Relaxed structures from a DFT study of gaseous AlH(iBu); name: hydrido(isobutyl)aluminium

They can include metastable forms and fragments. An ion may have rearranged or come apart. Learned potentials proposed many of the starting structures.

The neutral form of AlH(iBu) (1 Al, 4 C and 10 H atoms, doublet), relaxed in ωB97X-D3(BJ):
15
pbc="F F F"
Al -0.321 -0.87 2.2
H -0.81 -0.562 3.703
C -0.859 -0.631 -1.193
C 0.009 0.427 -0.508
C 1.491 0.05 -0.583
C -0.433 0.648 0.946
H -0.745 -1.611 -0.694
H -0.577 -0.764 -2.25
H -1.926 -0.358 -1.158
H -0.121 1.374 -1.065
H 1.828 -0.065 -1.626
H 2.124 0.815 -0.104
H 1.674 -0.911 -0.067
H -1.486 0.993 0.986
H 0.153 1.465 1.412

The cation of AlH(iBu) (1 Al, 4 C and 10 H atoms, charge +1, singlet), relaxed in ωB97X-D3(BJ):
15
pbc="F F F"
Al 1.454 0.246 -0.911
H 2.546 1.34 -1.086
C 0.298 -0.129 1.414
C -0.594 -0.412 0.197
C -1.04 0.911 -0.44
C 0.231 -1.211 -0.847
H -0.196 0.496 2.172
H 0.666 -1.052 1.886
H 1.224 0.472 1.16
H -1.483 -0.972 0.526
H -1.66 0.755 -1.335
H -0.175 1.559 -0.778
H -1.574 1.567 0.264
H 0.629 -2.157 -0.45
H -0.326 -1.414 -1.773

The anion of AlH(iBu) (1 Al, 4 C and 10 H atoms, charge -1, singlet), relaxed in ωB97X-D3(BJ):
15
pbc="F F F"
Al -2.675 0.871 -0.425
H -2.941 1.585 -1.942
C 1.281 -1.161 -0.167
C 0.034 -0.394 0.302
C 0.422 0.67 1.333
C -0.769 0.235 -0.843
H 1.826 -1.629 0.675
H 1.981 -0.479 -0.684
H 1.008 -1.957 -0.88
H -0.626 -1.12 0.82
H -0.479 1.177 1.715
H 0.968 0.238 2.192
H 1.07 1.436 0.869
H -0.173 1.044 -1.317
H -0.928 -0.516 -1.648
